Relaxed crystal structures

MgMnPd6 (I4mm), relaxed in r2SCAN:
{"group": "I4mm", "cell": {"a": 3.917, "c": 15.693}, "sites": [["Mg", "2a", 0, 0, 0], ["Mn", "2a", 0, 0, 0.2477], ["Pd", "2a", 0, 0, 0.4988], ["Pd", "2a", 0, 0, 0.7495], ["Pd", "4b", 0, 0.5, 0.1255], ["Pd", "4b", 0, 0.5, 0.3727]]}

FeOsSi2 (P21), relaxed in r2SCAN:
{"group": "P2_1", "cell": {"a": 4.611, "b": 4.698, "c": 4.582, "beta": 90.42}, "sites": [["Fe", "2a", 0.1125, 0, 0.1441], ["Os", "2a", 0.3756, 0.7734, 0.6449], ["Si", "2a", 0.0984, 0.4843, 0.3183], ["Si", "2a", 0.3927, 0.2913, 0.8466]]}

Fe7Ni2 (C2/m), relaxed in r2SCAN:
{"group": "C2/m", "cell": {"a": 8.576, "b": 4.039, "c": 7.412, "beta": 125.55}, "sites": [["Fe", "2a", 0, 0, 0], ["Fe", "4i", 0.3361, 0, 0.4473], ["Fe", "4i", 0.6675, 0, 0.8882], ["Fe", "4i", -0.0009, 0, 0.3322], ["Ni", "4i", 0.3359, 0, 0.7806]]}

Fe7Ni2 (Fmmm), relaxed in r2SCAN:
{"group": "Fmmm", "cell": {"a": 4.034, "b": 8.516, "c": 12.114}, "sites": [["Fe", "4a", 0, 0, 0], ["Fe", "8i", 0, 0, 0.3319], ["Fe", "16m", 0, 0.1684, 0.1653], ["Ni", "8h", 0, 0.3404, 0]]}
